Relaxed surfaces of Ca4Y2Pb2CO (P4/mmm)

Miller indices refer to the conventional cell with roughly a = 4.8 Å, c = 9.8 Å. A slab's termination, or an adsorbate's site, needn't be the most stable one. Unless it was free, the lattice is the bulk crystal's, which may come from another functional.

A (001) slab (2 C, 8 Ca, 2 O, 4 Pb and 4 Y atoms), relaxed in r2SCAN with the first 10 atoms held:
20
Lattice="4.8939 0 0 0 4.8939 0 0 0 32.4225" pbc="T T F"
C 0 0 12.531
Y 2.447 0 12.531
Y 0 2.447 12.531
Ca 0 0 15.01
Pb 2.447 2.447 14.96
O 0 0 17.412
Ca 2.447 0 17.412
Ca 0 2.447 17.412
Ca 0 0 19.814
Pb 2.447 2.447 19.864
Ca 2.447 0 7.598
Ca 0 2.447 7.598
O 0 0 7.718
Ca 0 0 10.035
Pb 2.447 2.447 10.091
C 0 0 22.329
Y 2.447 0 22.324
Y 0 2.447 22.324
Pb 2.447 2.447 24.531
Ca 0 0 24.904

A (100) slab (3 C, 12 Ca, 3 O, 6 Pb and 6 Y atoms), relaxed in r2SCAN with the first 10 atoms held:
30
Lattice="4.8939 0 0 0 9.7621 0 0 0 27.5346" pbc="T T F"
Ca 0 0 12.544
Pb 2.447 2.452 12.544
Y 0 4.881 12.544
Pb 2.447 7.31 12.544
O 0 0 14.991
Ca 2.447 0 14.991
Ca 0 2.402 14.991
C 0 4.881 14.991
Y 2.447 4.881 14.991
Ca 0 7.36 14.991
Ca 0 0 7.509
Y 0 4.881 7.699
Pb 2.447 2.491 7.797
Pb 2.447 7.271 7.797
C 0 4.881 10.042
O 0 0 10.142
Ca 2.447 0 10.054
Ca 0 2.368 10.073
Y 2.447 4.881 10.085
Ca 0 7.394 10.073
Ca 0 0 17.422
Pb 2.447 2.48 17.484
Y 0 4.881 17.474
Pb 2.447 7.282 17.484
O 0 0 19.7
Ca 2.447 0 19.797
C 0 4.881 19.81
Y 2.447 4.881 19.922
Ca 0 2.383 19.982
Ca 0 7.379 19.982

A (110) slab (3 C, 12 Ca, 3 O, 6 Pb and 6 Y atoms), relaxed in r2SCAN:
30
Lattice="6.921 0 0 0 9.7621 0 0 0 25.6814" pbc="T T F"
Y 5.466 4.881 8.011
Ca 5.52 0 8.077
Ca 3.304 2.403 9.272
C 3.7 4.881 9.324
Ca 3.304 7.359 9.272
O 3.682 0 9.417
Pb 6.819 2.469 9.457
Pb 6.819 7.293 9.457
Ca 1.643 0 10.973
Y 1.615 4.881 11.001
Ca 5.079 0 11.222
Y 5.064 4.881 11.217
O 6.889 0 12.841
Ca 6.919 2.379 12.841
Pb 3.347 2.466 12.841
C 0.043 4.881 12.841
Pb 3.347 7.296 12.841
Ca 6.919 7.383 12.841
Ca 5.079 0 14.459
Y 5.064 4.881 14.464
Ca 1.643 0 14.708
Y 1.615 4.881 14.681
Pb 6.819 2.469 16.225
Pb 6.819 7.293 16.225
O 3.682 0 16.265
Ca 3.304 2.403 16.409
C 3.7 4.881 16.357
Ca 3.304 7.359 16.409
Ca 5.52 0 17.605
Y 5.466 4.881 17.67

A (201) slab (5 C, 20 Ca, 5 O, 10 Pb and 10 Y atoms), relaxed in r2SCAN with the first 20 atoms held:
50
Lattice="4.8939 0 0 0 20.1282 0 0 0 26.5836" pbc="T T F"
Y 0 4.14 11.21
C 0 14.204 11.21
Y 2.447 14.204 11.21
Pb 2.447 6.496 11.801
Ca 0 16.609 11.813
Ca 0 8.874 12.397
O 0 18.938 12.397
Ca 2.447 18.938 12.397
Ca 0 1.14 12.981
Pb 2.447 11.252 12.993
C 0 3.545 13.584
Y 2.447 3.545 13.584
Y 0 13.609 13.584
Ca 0 5.95 14.187
Pb 2.447 15.965 14.174
O 0 8.279 14.771
Ca 2.447 8.279 14.771
Ca 0 18.343 14.771
Pb 2.447 0.593 15.367
Ca 0 10.609 15.354
Ca 0 10.568 7.667
Ca 2.447 19.721 7.725
O 0 0.046 7.891
Ca 0 2.22 8.322
Pb 2.447 12.467 8.408
Y 2.447 4.767 8.846
C 0 4.683 8.934
Y 0 14.769 8.911
Ca 0 7.152 9.319
Pb 2.447 17.032 9.513
Ca 0 19.316 9.94
O 0 9.477 9.987
Ca 2.447 9.53 10.045
Pb 2.447 1.815 10.603
Ca 0 11.793 10.69
Y 0 2.872 15.94
Y 2.447 13.012 15.935
C 0 12.991 16.031
Pb 2.447 5.263 16.681
Ca 0 15.445 16.731
O 0 17.824 16.97
Ca 0 7.932 17.206
Ca 2.447 17.601 17.201
Pb 2.447 10.097 17.601
Ca 0 19.944 17.839
Y 2.447 2.206 18.246
C 0 2.339 18.253
Y 0 12.271 18.281
Ca 0 4.616 18.847
Pb 2.447 14.517 18.767
